Relaxed point defects in ZrO2 (Pca21)

Each is one defect in a periodic cell, named by the atoms that it adds and removes. Nearby atoms may have rearranged, and its site needn't be the most stable one. Unless it was free, the lattice is the bulk crystal's, which may come from another functional.

Zr in place of one O atom (O63Zr33, charge +6), loosely relaxed in r2SCAN:
96
Lattice="10.5737 0 0 5.2868 -10.1458 0 5.2868 0 -10.1966" pbc="T T T"
Zr 13.413 -1.251 -10.151
O 9.311 -4.882 -8.971
O 9.954 -10.103 -8.883
O 14.596 -9.954 -8.855
O 17.316 -5.304 -8.885
O 11.997 -5.197 -8.934
O 14.662 -4.796 -8.912
O 12.011 -0.198 -8.891
O 11.496 -7.785 -8.642
O 6.125 -2.87 -8.583
O 13.984 -7.144 -8.454
O 8.679 -2.222 -8.466
O 16.51 -7.907 -8.426
O 11.293 -2.891 -8.406
O 8.875 -7.533 -8.319
O 13.963 -2.185 -8.337
Zr 15.688 -6.159 -7.692
Zr 10.435 -5.974 -7.723
Zr 7.772 -3.872 -7.676
Zr 17.997 -8.914 -7.555
Zr 13.058 -3.873 -7.635
Zr 10.395 -1.269 -7.605
Zr 13.542 -8.759 -7.38
Zr 5.199 -1.59 -7.443
Zr 10.484 -8.82 -7.315
O 6.656 -0.112 -7.156
O 9.083 -10.02 -6.411
O 11.78 -5.254 -6.367
O 14.425 -4.964 -6.352
O 9.132 -4.928 -6.402
O 6.505 -5.213 -6.347
O 11.7 -0.169 -6.279
O 14.46 -10.096 -6.177
O 14.872 -7.542 -6.106
O 6.944 -2.664 -6.081
O 9.822 -7.342 -5.955
O 12.197 -8.038 -5.874
O 12.4 -2.857 -5.862
O 9.711 -2.355 -5.904
O 17.603 -7.878 -5.81
O 4.421 -2.313 -5.738
Zr 8.072 -6.251 -5.128
Zr 13.339 -6.291 -5.097
Zr 10.72 -3.905 -5.061
Zr 13.296 -1.227 -5.062
Zr 5.428 -3.964 -5.049
Zr 8.091 -1.297 -4.996
Zr 15.937 -8.985 -4.929
Zr 10.567 -8.631 -4.436
O 6.669 -0.065 -3.941
O 9.316 -10.063 -3.791
O 6.709 -5.311 -3.814
O 11.972 -5.335 -3.821
O 14.612 -4.97 -3.841
O 9.292 -4.944 -3.825
O 14.663 -10.079 -3.676
O 11.987 -0.229 -3.721
O 8.926 -7.497 -3.502
O 14.056 -7.441 -3.499
O 6.1 -2.862 -3.387
O 11.289 -2.945 -3.29
O 8.697 -2.278 -3.316
O 3.373 -2.25 -3.271
O 6.078 -7.969 -3.23
O 11.46 -7.853 -2.924
Zr 5.125 -6.262 -2.566
Zr 13.082 -3.928 -2.57
Zr 5.169 -1.244 -2.582
Zr 7.792 -9.029 -2.517
Zr 13.177 -9.024 -2.46
Zr 7.77 -3.924 -2.534
Zr 10.471 -1.283 -2.453
Zr 10.387 -6.149 -2.449
O 9.219 -9.988 -1.263
O 6.501 -5.263 -1.282
O 3.873 -4.928 -1.29
O 9.149 -4.905 -1.263
O 6.56 -0.239 -1.315
O 14.484 -10.008 -1.167
O 11.838 -5.309 -1.247
O 1.302 -0.236 -1.099
O 7.231 -7.919 -0.855
O 4.479 -7.308 -0.874
O 9.834 -7.284 -0.751
O 1.935 -2.892 -0.814
O 7.21 -2.867 -0.754
O 4.582 -2.23 -0.806
O 9.825 -2.276 -0.749
O 12.568 -8.042 -0.602
Zr 5.468 -8.876 -0.189
Zr 10.749 -8.99 -0.058
Zr 2.937 -1.305 -0.06
Zr 8.079 -6.28 -0.001
Zr 13.353 -6.292 -0.019
Zr 5.478 -3.895 -0.049
Zr 10.765 -3.918 -0.049

Zr in place of one O atom (O63Zr33, charge -2), loosely relaxed in r2SCAN:
96
Lattice="10.5737 0 0 5.2868 -10.1458 0 5.2868 0 -10.1966" pbc="T T T"
Zr 16.058 -8.945 -10.172
Zr 8.082 -1.157 -10.193
Zr 13.357 -6.246 -10.149
Zr 16.009 -3.852 -10.119
Zr 13.353 -1.204 -10.116
O 9.319 -4.754 -8.955
O 19.967 -9.954 -8.894
O 14.639 -9.917 -8.928
O 11.956 -5.255 -8.9
O 17.318 -5.244 -8.895
O 14.657 -4.93 -8.923
O 6.706 -0.188 -8.92
O 12.055 -0.071 -8.899
O 8.618 -7.255 -8.584
O 11.336 -2.701 -8.574
O 11.354 -7.92 -8.495
O 16.616 -7.911 -8.389
O 13.932 -7.265 -8.354
O 8.621 -2.158 -8.376
O 13.928 -2.226 -8.361
O 6.026 -2.925 -8.301
Zr 10.386 -6.21 -7.813
Zr 15.712 -6.238 -7.671
Zr 5.084 -1.244 -7.665
Zr 10.416 -1.127 -7.712
Zr 13.011 -8.929 -7.642
Zr 18.451 -8.852 -7.579
Zr 7.836 -3.902 -7.616
Zr 12.895 -3.945 -7.488
O 9.093 -10.139 -6.391
O 14.41 -9.912 -6.374
O 6.515 -5.268 -6.369
O 14.497 -4.867 -6.354
O 6.527 -0.264 -6.403
O 11.771 -0.247 -6.356
O 9.573 -7.691 -6.289
O 9.203 -5.084 -6.307
O 9.801 -2.139 -5.968
O 15.167 -7.325 -5.892
O 12.398 -7.956 -5.812
O 17.695 -8.018 -5.824
O 7.282 -2.936 -5.779
O 4.615 -2.206 -5.778
O 12.559 -2.94 -5.716
Zr 10.69 -9.143 -5.147
Zr 15.989 -9.019 -5.124
Zr 10.777 -6.405 -5.07
Zr 7.994 -6.338 -5.076
Zr 13.572 -6.234 -5.066
Zr 5.476 -3.882 -5.105
Zr 10.721 -3.696 -5.062
Zr 8.101 -1.18 -5.133
Zr 13.347 -1.202 -5.065
O 9.324 -9.991 -3.813
O 14.599 -9.966 -3.811
O 6.733 -5.263 -3.8
O 12.065 -5.197 -3.772
O 9.425 -4.972 -3.795
O 14.716 -4.858 -3.78
O 6.694 -0.244 -3.816
O 11.969 -0.188 -3.802
O 11.291 -7.924 -3.37
O 8.733 -2.258 -3.374
O 6.021 -7.929 -3.331
O 8.719 -7.343 -3.347
O 6.034 -2.879 -3.262
O 13.962 -7.278 -3.226
O 11.34 -2.781 -3.179
O 3.384 -2.184 -3.243
Zr 7.773 -8.957 -2.559
Zr 13.017 -8.955 -2.572
Zr 7.812 -3.907 -2.588
Zr 5.16 -6.261 -2.53
Zr 13.061 -3.847 -2.53
Zr 5.134 -1.194 -2.542
Zr 10.385 -1.147 -2.505
Zr 10.45 -6.233 -2.363
O 9.155 -9.937 -1.273
O 6.533 -5.246 -1.259
O 3.888 -4.857 -1.286
O 1.213 -0.16 -1.261
O 6.492 -0.162 -1.255
O 14.387 -9.934 -1.245
O 11.798 -5.173 -1.202
O 9.137 -4.875 -1.229
O 7.213 -7.916 -0.794
O 12.431 -7.854 -0.842
O 4.584 -7.244 -0.75
O 7.255 -2.849 -0.819
O 9.816 -7.28 -0.662
O 1.943 -2.855 -0.667
O 4.567 -2.168 -0.747
O 9.873 -2.154 -0.683
Zr 13.378 -6.201 -0.06
Zr 5.44 -8.948 -0.002
Zr 5.485 -3.826 -0.045

Zr in place of one O atom (O63Zr33, charge -4), loosely relaxed in r2SCAN:
96
Lattice="10.5737 0 0 5.2868 -10.1458 0 5.2868 0 -10.1966" pbc="T T T"
Zr 16.035 -8.929 -10.173
Zr 16.008 -3.892 -10.182
Zr 8.085 -1.176 -10.181
Zr 13.369 -1.172 -10.118
O 17.28 -5.272 -8.952
O 9.266 -4.747 -8.966
O 19.969 -9.963 -8.887
O 14.644 -9.947 -8.926
O 11.964 -5.276 -8.932
O 14.629 -4.91 -8.92
O 6.712 -0.235 -8.912
O 12.036 -0.132 -8.882
O 8.539 -7.269 -8.603
O 11.365 -7.997 -8.487
O 16.604 -7.959 -8.367
O 13.957 -7.276 -8.413
O 11.301 -2.826 -8.438
O 13.929 -2.237 -8.352
O 6.035 -2.955 -8.313
O 8.629 -2.17 -8.348
Zr 10.347 -6.301 -7.943
Zr 15.743 -6.244 -7.694
Zr 5.094 -1.269 -7.653
Zr 10.426 -1.16 -7.686
Zr 13.058 -8.932 -7.637
Zr 7.82 -3.93 -7.622
Zr 18.449 -8.865 -7.546
Zr 12.96 -4.009 -7.512
O 14.452 -9.958 -6.388
O 9.631 -7.712 -6.361
O 6.605 -5.294 -6.401
O 14.586 -4.855 -6.369
O 6.545 -0.289 -6.4
O 3.824 -0.009 -6.386
O 9.335 -5.085 -6.303
O 11.795 -0.249 -6.349
O 15.244 -7.36 -5.983
O 9.828 -2.141 -5.885
O 12.592 -8.055 -5.763
O 7.298 -2.936 -5.77
O 12.559 -2.926 -5.772
O 4.624 -2.216 -5.756
O 7.216 -8.047 -5.727
Zr 11.074 -6.45 -5.334
Zr 10.708 -9.129 -5.16
Zr 16.023 -9.013 -5.12
Zr 5.519 -3.916 -5.106
Zr 10.745 -3.763 -5.057
Zr 8.104 -1.167 -5.113
Zr 13.35 -1.212 -5.072
Zr 8.153 -6.325 -5.003
Zr 13.741 -6.24 -4.992
O 9.292 -9.926 -3.817
O 14.574 -9.895 -3.824
O 6.685 -5.261 -3.818
O 12.016 -5.151 -3.844
O 6.653 -0.229 -3.815
O 11.933 -0.209 -3.805
O 14.658 -4.695 -3.741
O 9.242 -4.646 -3.715
O 11.252 -7.905 -3.442
O 5.944 -7.976 -3.288
O 5.998 -2.843 -3.25
O 8.623 -2.1 -3.253
O 11.302 -2.773 -3.201
O 3.33 -2.119 -3.21
O 8.54 -7.231 -3.15
O 13.868 -7.191 -3.101
Zr 12.986 -8.94 -2.563
Zr 5.13 -6.232 -2.559
Zr 10.315 -6.173 -2.602
Zr 7.738 -3.852 -2.553
Zr 13.039 -3.855 -2.553
Zr 7.716 -8.968 -2.546
Zr 5.1 -1.157 -2.544
Zr 10.351 -1.137 -2.518
O 9.128 -9.937 -1.266
O 6.529 -5.235 -1.264
O 11.785 -5.226 -1.297
O 3.886 -4.836 -1.279
O 1.203 -0.184 -1.258
O 6.484 -0.174 -1.252
O 14.392 -9.92 -1.248
O 9.134 -4.841 -1.224
O 7.202 -7.95 -0.75
O 12.445 -7.918 -0.802
O 9.847 -7.257 -0.715
O 4.601 -7.241 -0.716
O 1.936 -2.876 -0.673
O 7.223 -2.834 -0.725
O 4.578 -2.156 -0.715
O 9.882 -2.151 -0.665
Zr 13.351 -6.215 -0.116
Zr 5.443 -8.962 -0.012
Zr 8.103 -6.257 -0.009
Zr 5.471 -3.838 -0.017

Zr in place of one O atom (O63Zr33, charge +3, atomic moments summing to 0.7 μB), loosely relaxed in r2SCAN:
96
Lattice="10.5737 0 0 5.2868 -10.1458 0 5.2868 0 -10.1966" pbc="T T T"
Zr 13.393 -1.216 -10.164
Zr 8.1 -1.157 -10.116
O 20.104 -10.053 -8.871
O 11.955 -5.334 -8.917
O 17.268 -5.256 -8.905
O 9.242 -4.794 -8.95
O 14.633 -4.818 -8.926
O 12.054 -0.211 -8.875
O 14.812 -10.013 -8.85
O 12.15 -9.589 -8.841
O 13.994 -7.232 -8.557
O 16.609 -7.886 -8.455
O 6.053 -2.781 -8.508
O 8.862 -7.403 -8.402
O 11.247 -2.977 -8.372
O 13.889 -2.222 -8.327
O 8.596 -2.107 -8.294
Zr 15.694 -6.189 -7.7
Zr 7.712 -3.842 -7.66
Zr 18.175 -8.951 -7.615
Zr 10.341 -5.898 -7.599
Zr 13.038 -3.921 -7.635
Zr 10.473 -1.289 -7.584
Zr 13.58 -8.857 -7.494
Zr 10.615 -8.692 -7.519
Zr 5.065 -1.409 -7.482
O 9.121 -9.897 -6.353
O 6.454 -5.245 -6.365
O 14.401 -4.963 -6.357
O 6.455 -0.162 -6.354
O 11.766 -5.165 -6.315
O 9.074 -4.821 -6.343
O 11.772 -0.165 -6.313
O 14.511 -10.089 -6.24
O 12.313 -7.845 -6.17
O 14.952 -7.503 -6.105
O 17.673 -7.895 -5.87
O 9.834 -7.267 -5.949
O 7.086 -2.827 -5.891
O 12.452 -2.815 -5.85
O 4.476 -2.257 -5.765
O 9.813 -2.251 -5.799
Zr 8.096 -6.285 -5.106
Zr 13.32 -6.295 -5.113
Zr 8.05 -1.236 -5.062
Zr 16 -8.97 -5.015
Zr 5.433 -3.95 -5.043
Zr 10.731 -3.846 -5.011
Zr 13.332 -1.184 -5.042
Zr 10.699 -8.99 -4.887
O 14.645 -10.002 -3.754
O 6.728 -5.274 -3.824
O 12.027 -5.265 -3.806
O 9.351 -4.93 -3.818
O 14.636 -4.947 -3.822
O 6.719 -0.184 -3.768
O 11.991 -0.192 -3.759
O 9.342 -10.04 -3.739
O 14.019 -7.373 -3.464
O 8.749 -7.383 -3.412
O 6.048 -7.943 -3.303
O 11.427 -7.879 -3.3
O 5.999 -2.898 -3.272
O 3.355 -2.231 -3.264
O 8.651 -2.239 -3.3
O 11.291 -2.906 -3.226
Zr 5.139 -6.27 -2.56
Zr 10.434 -6.248 -2.562
Zr 7.794 -8.964 -2.516
Zr 13.104 -8.973 -2.523
Zr 7.775 -3.901 -2.548
Zr 13.081 -3.899 -2.523
Zr 5.123 -1.236 -2.482
Zr 10.41 -1.218 -2.516
O 11.818 -5.288 -1.262
O 6.506 -5.234 -1.289
O 3.875 -4.909 -1.271
O 9.172 -4.891 -1.296
O 9.137 -9.957 -1.195
O 14.431 -10 -1.236
O 1.247 -0.264 -1.194
O 6.509 -0.198 -1.24
O 7.148 -7.861 -0.845
O 4.512 -7.274 -0.836
O 9.837 -7.305 -0.832
O 12.52 -7.959 -0.733
O 1.96 -2.877 -0.704
O 7.189 -2.867 -0.725
O 4.526 -2.183 -0.677
O 9.827 -2.233 -0.743
Zr 5.423 -8.962 -0.166
Zr 8.1 -6.239 -0.074
Zr 10.759 -3.892 -0.059
Zr 10.75 -8.963 -0.032
Zr 13.377 -6.267 -0.004
Zr 5.444 -3.893 -0.043

Zr in place of one O atom (O63Zr33, charge +1, atomic moments summing to 0.6 μB), loosely relaxed in r2SCAN:
96
Lattice="10.5737 0 0 5.2868 -10.1458 0 5.2868 0 -10.1966" pbc="T T T"
Zr 18.683 -6.265 -10.189
Zr 13.378 -1.199 -10.173
Zr 8.051 -1.14 -10.112
O 9.278 -4.785 -8.955
O 12.024 -9.999 -8.873
O 14.741 -9.989 -8.879
O 19.953 -9.968 -8.908
O 11.993 -5.25 -8.922
O 17.288 -5.272 -8.904
O 14.65 -4.846 -8.923
O 12.009 -0.212 -8.895
O 13.956 -7.229 -8.5
O 6.054 -2.83 -8.477
O 16.605 -7.905 -8.44
O 8.831 -7.329 -8.414
O 11.268 -2.924 -8.371
O 13.916 -2.204 -8.364
O 8.606 -2.125 -8.3
Zr 15.704 -6.224 -7.689
Zr 7.729 -3.854 -7.659
Zr 18.264 -8.965 -7.642
Zr 10.396 -5.956 -7.629
Zr 13.071 -3.887 -7.637
Zr 5.11 -1.289 -7.558
Zr 10.448 -1.238 -7.615
Zr 13.394 -8.882 -7.534
Zr 10.604 -8.714 -7.54
O 6.476 -5.257 -6.366
O 14.428 -4.932 -6.366
O 9.109 -4.834 -6.351
O 14.488 -10.055 -6.277
O 9.129 -9.957 -6.326
O 11.801 -5.183 -6.328
O 11.787 -0.184 -6.342
O 6.505 -0.142 -6.311
O 14.994 -7.438 -6.033
O 12.344 -7.863 -5.948
O 17.714 -7.917 -5.868
O 9.822 -7.279 -5.902
O 7.148 -2.849 -5.859
O 12.483 -2.844 -5.835
O 4.525 -2.25 -5.808
O 9.847 -2.224 -5.791
Zr 16.015 -8.976 -5.074
Zr 8.109 -6.285 -5.118
Zr 13.345 -6.274 -5.113
Zr 5.443 -3.923 -5.074
Zr 8.066 -1.207 -5.076
Zr 13.365 -1.199 -5.069
Zr 10.735 -3.861 -5.044
Zr 10.717 -8.982 -4.877
O 14.648 -9.98 -3.78
O 6.729 -5.274 -3.823
O 12.013 -5.273 -3.8
O 9.354 -4.913 -3.817
O 14.648 -4.92 -3.826
O 6.726 -0.188 -3.753
O 11.993 -0.202 -3.806
O 9.338 -10.036 -3.734
O 8.717 -7.355 -3.371
O 13.979 -7.327 -3.394
O 6.028 -7.951 -3.312
O 5.993 -2.896 -3.265
O 3.36 -2.236 -3.271
O 8.643 -2.229 -3.293
O 11.366 -7.913 -3.213
O 11.287 -2.907 -3.245
Zr 5.134 -6.262 -2.574
Zr 7.77 -3.903 -2.554
Zr 7.78 -8.986 -2.548
Zr 13.095 -8.959 -2.517
Zr 10.415 -6.238 -2.539
Zr 13.07 -3.9 -2.526
Zr 5.118 -1.234 -2.474
Zr 10.404 -1.218 -2.549
O 14.423 -10.01 -1.263
O 11.801 -5.272 -1.256
O 6.496 -5.247 -1.281
O 3.872 -4.901 -1.278
O 9.145 -4.893 -1.284
O 1.243 -0.259 -1.27
O 9.122 -9.955 -1.207
O 6.498 -0.188 -1.239
O 7.176 -7.912 -0.819
O 4.529 -7.275 -0.841
O 9.842 -7.28 -0.776
O 12.53 -7.962 -0.709
O 1.954 -2.874 -0.714
O 7.193 -2.862 -0.74
O 4.538 -2.179 -0.68
O 9.84 -2.224 -0.748
Zr 5.431 -8.971 -0.181
Zr 10.74 -8.96 -0.013
Zr 8.077 -6.254 -0.041
Zr 5.448 -3.872 -0.034
Zr 10.755 -3.885 -0.03

Zr in place of one O atom (O63Zr33, charge +5, atomic moments summing to 0.8 μB), loosely relaxed in r2SCAN:
96
Lattice="10.5737 0 0 5.2868 -10.1458 0 5.2868 0 -10.1966" pbc="T T T"
Zr 13.356 -6.29 -10.194
Zr 13.426 -1.245 -10.144
O 9.327 -4.933 -8.95
O 14.599 -9.961 -8.857
O 17.324 -5.308 -8.882
O 12.018 -5.193 -8.922
O 14.673 -4.797 -8.907
O 12.017 -0.197 -8.889
O 4.68 -0.02 -8.908
O 11.547 -7.804 -8.691
O 6.124 -2.875 -8.57
O 14.012 -7.144 -8.466
O 8.686 -2.236 -8.467
O 16.517 -7.902 -8.436
O 11.293 -2.885 -8.399
O 8.87 -7.575 -8.343
O 13.963 -2.199 -8.336
Zr 15.696 -6.156 -7.688
Zr 10.465 -6.054 -7.68
Zr 7.785 -3.888 -7.672
Zr 13.058 -3.875 -7.631
Zr 10.397 -1.265 -7.603
Zr 17.994 -8.915 -7.545
Zr 13.532 -8.741 -7.38
Zr 5.2 -1.571 -7.444
Zr 10.479 -8.832 -7.31
O 6.693 -0.116 -7.145
O 9.032 -10.031 -6.422
O 9.136 -4.897 -6.381
O 6.509 -5.21 -6.342
O 11.788 -5.24 -6.348
O 14.43 -4.957 -6.348
O 11.686 -0.166 -6.275
O 14.46 -10.078 -6.183
O 14.888 -7.526 -6.108
O 6.959 -2.672 -6.068
O 12.235 -7.954 -5.907
O 9.783 -7.304 -5.937
O 12.402 -2.854 -5.858
O 9.727 -2.329 -5.893
O 17.594 -7.867 -5.812
O 4.43 -2.303 -5.729
Zr 13.333 -6.287 -5.095
Zr 8.074 -6.238 -5.12
Zr 10.714 -3.899 -5.06
Zr 13.289 -1.224 -5.066
Zr 5.43 -3.956 -5.045
Zr 8.083 -1.28 -5.012
Zr 15.932 -8.973 -4.932
Zr 10.511 -8.646 -4.518
O 6.656 -0.082 -3.954
O 9.295 -10.075 -3.786
O 6.713 -5.301 -3.802
O 11.979 -5.315 -3.812
O 14.621 -4.959 -3.83
O 9.301 -4.944 -3.812
O 14.65 -10.07 -3.686
O 11.972 -0.229 -3.724
O 8.907 -7.498 -3.498
O 14.064 -7.434 -3.497
O 6.087 -2.869 -3.366
O 11.283 -2.937 -3.28
O 3.365 -2.25 -3.265
O 8.681 -2.271 -3.321
O 6.076 -7.962 -3.243
O 11.465 -7.846 -2.995
Zr 5.127 -6.259 -2.563
Zr 13.08 -3.926 -2.563
Zr 5.165 -1.238 -2.584
Zr 7.786 -9.031 -2.523
Zr 13.151 -9.02 -2.486
Zr 10.397 -6.17 -2.455
Zr 7.773 -3.918 -2.518
Zr 10.454 -1.273 -2.461
O 9.215 -9.992 -1.261
O 6.492 -5.258 -1.269
O 3.867 -4.93 -1.278
O 9.144 -4.92 -1.257
O 6.552 -0.239 -1.317
O 14.471 -10.005 -1.18
O 11.834 -5.314 -1.239
O 1.3 -0.24 -1.099
O 7.231 -7.911 -0.888
O 4.483 -7.312 -0.876
O 9.837 -7.296 -0.759
O 1.939 -2.9 -0.799
O 9.824 -2.284 -0.761
O 4.585 -2.236 -0.799
O 7.213 -2.867 -0.739
O 12.555 -8.036 -0.629
Zr 5.473 -8.877 -0.171
Zr 10.749 -8.992 -0.059
Zr 2.941 -1.306 -0.057
Zr 13.368 -6.302 -0.01
Zr 5.472 -3.906 -0.018
Zr 10.764 -3.919 -0.044

Zr in place of one O atom (O63Zr33, charge -1, atomic moments summing to 0.7 μB), loosely relaxed in r2SCAN:
96
Lattice="10.5737 0 0 5.2868 -10.1458 0 5.2868 0 -10.1966" pbc="T T T"
Zr 16.048 -8.955 -10.171
Zr 13.348 -6.252 -10.152
Zr 8.089 -1.16 -10.188
Zr 16.012 -3.85 -10.127
Zr 13.366 -1.181 -10.144
O 19.966 -9.957 -8.905
O 14.639 -9.926 -8.926
O 11.962 -5.256 -8.875
O 17.302 -5.251 -8.896
O 14.636 -4.901 -8.905
O 9.311 -4.786 -8.949
O 6.706 -0.192 -8.923
O 12.044 -0.105 -8.905
O 8.6 -7.274 -8.581
O 11.351 -7.936 -8.506
O 11.316 -2.767 -8.49
O 16.599 -7.927 -8.39
O 13.927 -7.26 -8.36
O 8.626 -2.168 -8.374
O 13.934 -2.219 -8.373
O 6.025 -2.916 -8.318
Zr 10.358 -6.268 -7.836
Zr 15.706 -6.244 -7.666
Zr 5.097 -1.232 -7.665
Zr 10.414 -1.14 -7.698
Zr 13.022 -8.936 -7.65
Zr 18.426 -8.876 -7.58
Zr 7.82 -3.904 -7.618
Zr 12.962 -3.919 -7.548
O 9.097 -10.132 -6.391
O 14.41 -9.915 -6.371
O 6.507 -5.26 -6.366
O 6.527 -0.251 -6.4
O 11.773 -0.226 -6.359
O 9.566 -7.689 -6.297
O 9.219 -5.06 -6.331
O 14.467 -4.867 -6.347
O 9.81 -2.136 -5.953
O 12.389 -7.921 -5.853
O 15.156 -7.317 -5.892
O 17.689 -8.005 -5.832
O 7.278 -2.93 -5.786
O 12.528 -2.91 -5.755
O 4.611 -2.214 -5.79
Zr 10.693 -9.123 -5.151
Zr 15.99 -9.004 -5.121
Zr 10.775 -6.383 -5.085
Zr 8.005 -6.326 -5.084
Zr 13.556 -6.232 -5.056
Zr 5.48 -3.882 -5.091
Zr 8.098 -1.181 -5.133
Zr 13.358 -1.205 -5.075
Zr 10.726 -3.657 -4.987
O 9.333 -9.986 -3.816
O 14.601 -9.968 -3.814
O 6.747 -5.26 -3.783
O 12.08 -5.18 -3.765
O 9.439 -4.959 -3.783
O 14.725 -4.864 -3.775
O 6.698 -0.231 -3.816
O 11.975 -0.189 -3.809
O 11.298 -7.913 -3.392
O 8.748 -2.273 -3.379
O 6.022 -7.936 -3.323
O 8.72 -7.34 -3.349
O 6.043 -2.874 -3.256
O 3.392 -2.191 -3.259
O 13.971 -7.277 -3.237
O 11.352 -2.793 -3.149
Zr 7.777 -8.958 -2.565
Zr 13.022 -8.949 -2.578
Zr 7.806 -3.898 -2.563
Zr 5.169 -6.264 -2.525
Zr 13.085 -3.853 -2.515
Zr 5.137 -1.187 -2.542
Zr 10.392 -1.136 -2.515
Zr 10.448 -6.242 -2.356
O 9.155 -9.944 -1.275
O 14.402 -9.935 -1.259
O 3.891 -4.863 -1.273
O 1.218 -0.169 -1.266
O 6.506 -0.162 -1.259
O 6.523 -5.239 -1.24
O 11.801 -5.177 -1.206
O 9.139 -4.883 -1.229
O 12.413 -7.852 -0.861
O 7.205 -7.913 -0.801
O 7.244 -2.847 -0.783
O 9.804 -7.286 -0.664
O 4.575 -7.249 -0.743
O 1.95 -2.86 -0.659
O 4.58 -2.169 -0.736
O 9.873 -2.156 -0.695
Zr 13.364 -6.209 -0.059
Zr 5.445 -8.957 -0.017
Zr 5.472 -3.837 -0.016

Zr in place of one O atom (O63Zr33, charge -3, atomic moments summing to 0.7 μB), loosely relaxed in r2SCAN:
96
Lattice="10.5737 0 0 5.2868 -10.1458 0 5.2868 0 -10.1966" pbc="T T T"
Zr 16.031 -8.926 -10.174
Zr 13.394 -6.26 -10.193
Zr 16.003 -3.89 -10.176
Zr 8.083 -1.179 -10.179
Zr 13.374 -1.169 -10.129
O 9.263 -4.749 -8.968
O 19.968 -9.958 -8.889
O 14.646 -9.948 -8.926
O 11.954 -5.278 -8.926
O 17.279 -5.269 -8.948
O 14.633 -4.914 -8.91
O 6.705 -0.23 -8.923
O 12.04 -0.131 -8.897
O 8.527 -7.271 -8.591
O 11.364 -7.992 -8.491
O 16.594 -7.961 -8.36
O 13.957 -7.279 -8.397
O 11.294 -2.822 -8.433
O 13.937 -2.233 -8.364
O 6.033 -2.953 -8.311
O 8.625 -2.167 -8.342
Zr 10.328 -6.312 -7.96
Zr 15.742 -6.242 -7.684
Zr 5.094 -1.266 -7.659
Zr 10.422 -1.157 -7.683
Zr 13.056 -8.943 -7.644
Zr 7.816 -3.929 -7.622
Zr 18.443 -8.877 -7.549
Zr 12.965 -3.998 -7.533
O 14.453 -9.953 -6.386
O 9.634 -7.73 -6.36
O 6.595 -5.285 -6.399
O 14.573 -4.851 -6.352
O 6.546 -0.289 -6.408
O 11.796 -0.231 -6.362
O 3.818 -0.02 -6.386
O 9.331 -5.09 -6.324
O 15.246 -7.341 -5.943
O 9.833 -2.143 -5.883
O 12.577 -8.043 -5.784
O 7.305 -2.939 -5.767
O 12.542 -2.92 -5.775
O 4.623 -2.217 -5.753
O 7.215 -8.033 -5.74
Zr 11.053 -6.456 -5.349
Zr 10.713 -9.143 -5.163
Zr 16.026 -9.011 -5.124
Zr 5.52 -3.911 -5.106
Zr 8.106 -1.17 -5.116
Zr 13.354 -1.218 -5.067
Zr 8.143 -6.316 -5.002
Zr 13.707 -6.232 -5.009
Zr 10.741 -3.767 -5.049
O 9.298 -9.932 -3.814
O 14.582 -9.896 -3.829
O 6.685 -5.264 -3.807
O 12.021 -5.171 -3.843
O 6.662 -0.232 -3.819
O 11.947 -0.199 -3.815
O 14.681 -4.739 -3.737
O 9.236 -4.639 -3.711
O 11.261 -7.907 -3.441
O 5.953 -7.966 -3.282
O 8.55 -7.23 -3.151
O 5.996 -2.848 -3.249
O 11.304 -2.781 -3.198
O 3.336 -2.134 -3.211
O 8.62 -2.096 -3.247
O 13.917 -7.207 -3.127
Zr 12.986 -8.942 -2.579
Zr 10.321 -6.169 -2.587
Zr 7.73 -8.971 -2.543
Zr 5.155 -6.234 -2.531
Zr 13.043 -3.865 -2.55
Zr 7.736 -3.846 -2.545
Zr 5.105 -1.161 -2.543
Zr 10.358 -1.136 -2.533
O 9.129 -9.939 -1.261
O 14.394 -9.917 -1.255
O 6.524 -5.226 -1.257
O 11.783 -5.213 -1.291
O 3.883 -4.847 -1.277
O 1.207 -0.182 -1.27
O 6.48 -0.152 -1.265
O 9.128 -4.841 -1.216
O 7.204 -7.945 -0.751
O 12.448 -7.909 -0.818
O 9.845 -7.261 -0.703
O 4.605 -7.226 -0.696
O 1.938 -2.88 -0.669
O 7.219 -2.826 -0.717
O 4.579 -2.156 -0.713
O 9.883 -2.15 -0.678
Zr 13.338 -6.214 -0.11
Zr 5.445 -8.969 -0.017
Zr 5.467 -3.836 -0.009
